Relaxed structures from a DFT study of N on O's site in amorphous InGaZnO4 (cooled at 270 K/ps)

They can include metastable forms and reference structures, such as a clean host or a free molecule. Learned potentials proposed many of the starting structures, and made any amorphous part.

A periodic cell (Ga24In24NO95Zn24, charge -1), relaxed in HSE06:
168
Lattice="13.0094 0 0 0 13.0094 0 0 0 13.0094" pbc="T T T"
Ga 3.763 0.801 0.022
In 0.67 12.078 0.022
O 7.328 2.558 0.094
O 6.841 10.227 0.061
O 8.841 7.924 0.241
Ga 8.239 11.427 0.354
O 3.277 2.543 0.518
O 11.859 3.56 0.641
O 3.292 6.014 0.571
Zn 3.87 8.158 0.604
O 12.785 10.057 0.733
In 5.35 5.621 0.791
O 11.722 12.604 1.017
O 7.412 5.362 1.113
O 8.425 0.056 1.203
Zn 10.619 7.398 1.195
O 5.575 7.583 1.481
In 7.317 8.811 1.498
O 4.223 12.881 1.541
In 10.921 10.71 1.705
O 1.381 12.255 1.909
Ga 10.885 4.203 1.975
O 0.872 6.983 1.955
O 8.712 10.433 2.041
In 7.319 3.448 2.122
O 10.076 5.824 2.145
Zn 0.389 8.882 2.122
O 3.64 9.28 2.148
O 5.038 4.11 2.251
Zn 2.616 6.108 2.443
In 2.975 11.178 2.431
In 3.081 2.933 2.493
O 9.482 3.046 2.498
O 11.234 8.706 2.506
O 1.122 1.995 2.558
In 12.799 0.307 2.761
Zn 7.904 0.323 3.022
O 6.662 1.825 3.111
Zn 8.579 6.108 3.234
In 5.127 0.468 3.332
Ga 4.821 8.389 3.349
O 2.017 4.473 3.44
O 6.556 8.969 3.44
O 12.112 4.447 3.464
O 1.279 9.93 3.527
Zn 0.183 6.225 3.619
O 11.422 11.628 3.58
Ga 0.388 3.153 3.743
O 4.12 6.659 3.668
Zn 7.554 10.569 3.787
O 6.585 12.171 3.845
O 7.367 4.83 3.934
Zn 5.413 5.101 3.921
O 11.858 1.77 4.035
Ga 10.063 2.17 4.018
O 3.649 1.832 4.22
O 3.74 12.003 4.163
O 9.288 0.565 4.33
O 8.982 7.756 4.276
Ga 10.783 8.281 4.263
O 11.735 6.764 4.756
Ga 2.152 8.963 4.846
O 0.625 12.849 4.778
Zn 2.434 0.353 4.868
O 1.492 7.261 4.932
Ga 10.152 12.063 4.877
O 4.008 9.133 4.975
In 12.933 10.925 5.07
Zn 10.88 5.092 5.18
O 8.887 10.779 5.203
O 1.054 2.663 5.437
O 9.806 3.35 5.388
Zn 3.151 6.228 5.437
O 11.764 9.315 5.385
O 4.61 4.555 5.58
Zn 8.068 4.217 5.715
In 3.09 3.219 5.769
Zn 12.478 1.01 5.9
Ga 8.239 7.343 5.944
In 4.272 11.121 5.987
O 1.518 10.095 6.19
O 9.202 5.827 6.29
O 6.472 6.959 6.279
Zn 12.771 7.751 6.318
O 11.273 12.419 6.292
O 2.082 4.939 6.641
O 6.172 10.341 6.586
O 3.148 12.807 6.603
Ga 8.018 10.442 6.782
O 11.723 4.678 6.914
O 6.949 3.544 7.1
In 0.471 3.717 7.214
O 4.028 6.821 7.164
In 5.196 8.517 7.187
O 8.358 8.669 7.238
Zn 10.423 3.051 7.262
In 5.684 5.211 7.321
O 12.264 2.052 7.538
O 11.32 7.728 7.601
O 3.693 10.006 7.688
O 2.757 2.327 7.751
O 1.147 7.843 7.872
Zn 10.184 12.678 7.896
Ga 1.708 9.602 8.017
In 10.558 5.938 8.118
O 8.784 11.38 8.134
Ga 2.599 0.49 8.162
O 9.643 1.526 8.227
In 2.387 6.282 8.33
O 12.971 10.379 8.499
In 7.696 2.269 8.589
O 9.467 4.194 8.721
O 4.307 4.66 8.937
Zn 11.784 8.899 8.941
N 6.726 0.556 9.125
O 1.293 4.481 9.09
O 6.914 5.884 9.119
In 7.77 7.968 9.11
O 1.045 0.232 9.164
Ga 2.952 3.471 9.18
Zn 11.443 1.696 9.327
O 5.712 8.318 9.333
Zn 3.905 10.889 9.472
O 3.669 12.87 9.473
Ga 12.914 11.843 9.563
O 9.376 6.861 9.673
O 11.244 12.735 9.669
O 2.31 9.823 9.82
In 7.671 11.829 9.825
O 11.891 5.854 9.937
Ga 8.377 4.941 9.985
Ga 5.283 0.262 10.191
O 3.18 6.782 10.228
In 5.198 6.201 10.332
O 7.278 3.412 10.372
O 7.991 9.64 10.446
O 5.588 11.298 10.42
Ga 0.041 4.585 10.506
O 12.091 3.022 10.59
O 2.643 2.711 10.774
O 11.125 8.666 10.783
Zn 1.54 1.087 10.944
Ga 2.609 8.406 10.938
Ga 10.746 6.696 11.095
In 6.01 9.399 11.319
O 12.742 11.243 11.321
O 9.22 5.404 11.644
Zn 9.473 9.285 11.646
O 5.126 1.308 11.749
Ga 6.134 2.927 11.729
O 8.251 12.562 11.723
O 6.492 6.994 11.833
O 5.03 4.465 11.931
O 4.096 8.909 11.916
Zn 12.636 9.264 11.949
In 10.979 12.537 11.865
O 12.879 0.911 12.022
O 1.022 4.947 12.005
O 10.159 1.46 12.101
O 1.214 8.161 12.05
O 2.462 12.87 12.178
Ga 11.775 2.388 12.328
In 2.893 4.184 12.304
Ga 8.462 1.158 12.741
Ga 8.043 6.324 12.673
O 11.632 6.872 12.707
O 9.985 10.829 12.713
Zn 0.557 6.566 12.994
